Relaxed crystal structures

Eu2PBr (R-3m), relaxed in r2SCAN:
{"group": "R-3m", "cell": {"a": 4.317, "c": 21.649}, "sites": [["Eu", "6c", 0, 0, 0.2623], ["P", "3a", 0, 0, 0], ["Br", "3b", 0, 0, 0.5]]}

EuZrP2 (R-3m), relaxed in r2SCAN:
{"group": "R-3m", "cell": {"a": 3.894, "c": 19.825}, "sites": [["Eu", "3a", 0, 0, 0], ["Zr", "3b", 0, 0, 0.5], ["P", "6c", 0, 0, 0.2411]]}

Eu2ScP2Cl (P-3m1), relaxed in r2SCAN:
{"group": "P-3m1", "cell": {"a": 4.044, "c": 10.114}, "sites": [["Sc", "1a", 0, 0, 0], ["P", "2d", "1/3", "2/3", 0.1441], ["Eu", "2d", "2/3", "1/3", 0.3028], ["Cl", "1b", 0, 0, 0.5]]}

Sr2ScP2Cl (P-3m1), no spin, relaxed in r2SCAN:
{"group": "P-3m1", "cell": {"a": 4.133, "c": 10.343}, "sites": [["Sc", "1a", 0, 0, 0], ["P", "2d", "1/3", "2/3", 0.1381], ["Sr", "2d", "2/3", "1/3", 0.2979], ["Cl", "1b", 0, 0, 0.5]]}

Eu2NiBeSi2 (P-6m2), relaxed in r2SCAN:
{"group": "P-6m2", "cell": {"a": 3.956, "c": 8.764}, "sites": [["Eu", "2g", 0, 0, 0.2507], ["Be", "1c", "1/3", "2/3", 0], ["Si", "1e", "2/3", "1/3", 0], ["Si", "1d", "1/3", "2/3", 0.5], ["Ni", "1f", "2/3", "1/3", 0.5]]}

Eu2PI (R-3m), relaxed in r2SCAN:
{"group": "R-3m", "cell": {"a": 4.389, "c": 22.929}, "sites": [["Eu", "6c", 0, 0, 0.2674], ["P", "3a", 0, 0, 0], ["I", "3b", 0, 0, 0.5]]}
